Relaxed point defects in BaPdSe2 (Cmcm)

Each is one defect in a periodic cell, named by the atoms that it adds and removes. Nearby atoms may have rearranged, and its site needn't be the most stable one. Unless it was free, the lattice is the bulk crystal's, which may come from another functional.

One Se vacancy (Ba16Pd16Se31), relaxed in r2SCAN:
63
Lattice="7.1379 -11.118 0 0 22.236 0 -7.1379 0 11.5989" pbc="T T T"
Pd 3.631 5.575 0.004
Pd 6.861 11.244 0.121
Se 5.359 -4.539 1.45
Ba 3.704 -1.735 1.45
Se 5.228 1.159 1.45
Ba 0.083 3.862 1.45
Se 1.931 6.688 1.45
Se 5.326 6.674 1.45
Ba 3.718 9.518 1.45
Se 1.525 12.117 1.45
Se 5.199 12.481 1.45
Ba -0.013 15.01 1.45
Se 1.932 17.744 1.45
Pd -0.277 0.126 2.779
Pd 3.63 -5.585 2.905
Pd 3.631 5.575 2.895
Pd -0.173 11.12 2.919
Se 1.639 -0.819 3.915
Se 1.901 -6.658 4.34
Ba 0.129 -3.812 4.31
Se 1.926 4.411 4.305
Ba 0.075 7.202 4.343
Se 1.615 10.101 4.29
Ba 3.621 -9.46 4.373
Se -1.789 -1.197 4.433
Se -1.822 4.468 4.384
Se -1.783 15.662 4.36
Ba 3.771 1.691 4.533
Se -1.752 9.946 4.471
Pd 0.054 0.058 5.618
Pd -3.537 5.555 5.81
Pd -3.531 16.674 5.789
Pd -0.001 11.079 5.881
Se -1.634 1.133 7.148
Se 1.744 1.012 7.189
Ba 0.123 3.895 7.233
Se 1.899 6.686 7.238
Se -1.825 17.718 7.24
Ba -3.458 20.548 7.197
Se 1.899 -4.432 7.261
Se -1.825 6.6 7.259
Ba -3.458 9.43 7.301
Se 1.744 12.13 7.309
Ba 0.123 15.013 7.265
Se -1.634 12.251 7.35
Pd -0.001 -0.039 8.617
Pd -3.531 5.556 8.71
Pd -3.537 16.673 8.689
Pd 0.054 11.176 8.881
Se -1.752 -1.172 10.027
Ba -3.366 1.691 9.966
Se -1.822 -6.65 10.114
Se -1.783 4.544 10.139
Se -1.789 9.921 10.065
Ba -3.516 12.776 10.125
Ba 0.075 -3.916 10.155
Se -5.212 4.411 10.194
Ba 0.129 7.306 10.188
Se -5.523 10.101 10.209
Se -5.237 15.578 10.159
Se -5.499 -0.819 10.584
Pd -3.508 -5.585 11.593
Pd -0.173 0.002 11.579
